Relaxed crystal structures

KNaMn4P4 (P4/mmm), relaxed in r2SCAN:
{"group": "P4/mmm", "cell": {"a": 4.046, "c": 11.615}, "sites": [["Na", "1a", 0, 0, 0], ["K", "1d", 0.5, 0.5, 0.5], ["Mn", "4i", 0, 0.5, 0.218], ["P", "2h", 0.5, 0.5, 0.1038], ["P", "2g", 0, 0, 0.3263]]}

KNaMn4As4 (P4/mmm), relaxed in r2SCAN:
{"group": "P4/mmm", "cell": {"a": 4.194, "c": 12.187}, "sites": [["Na", "1a", 0, 0, 0], ["K", "1d", 0.5, 0.5, 0.5], ["Mn", "4i", 0, 0.5, 0.2262], ["As", "2h", 0.5, 0.5, 0.1109], ["As", "2g", 0, 0, 0.3378]]}

CsNaMn4P4 (P4/mmm), relaxed in r2SCAN:
{"group": "P4/mmm", "cell": {"a": 4.079, "c": 12.307}, "sites": [["Na", "1a", 0, 0, 0], ["Cs", "1d", 0.5, 0.5, 0.5], ["Mn", "4i", 0, 0.5, 0.2039], ["P", "2h", 0.5, 0.5, 0.0959], ["P", "2g", 0, 0, 0.3056]]}

CsNaMn4P4 (P-3m1), relaxed in r2SCAN:
{"group": "P-3m1", "cell": {"a": 3.989, "c": 15.676}, "sites": [["Na", "1a", 0, 0, 0], ["Cs", "1b", 0, 0, 0.5], ["P", "2d", "1/3", "2/3", 0.1267], ["Mn", "2d", "1/3", "2/3", 0.8303], ["Mn", "2d", "1/3", "2/3", 0.2798], ["P", "2d", "1/3", "2/3", 0.6765]]}

CsNaMn4P4 (I4mm), relaxed in r2SCAN:
{"group": "I4mm", "cell": {"a": 4.124, "c": 27.156}, "sites": [["Cs", "2a", 0, 0, 0], ["Na", "2a", 0, 0, 0.276], ["Mn", "4b", 0, 0.5, 0.1306], ["Mn", "4b", 0, 0.5, 0.8704], ["P", "2a", 0, 0, 0.1704], ["P", "2a", 0, 0, 0.8237], ["P", "2a", 0, 0, 0.4151], ["P", "2a", 0, 0, 0.5887]]}
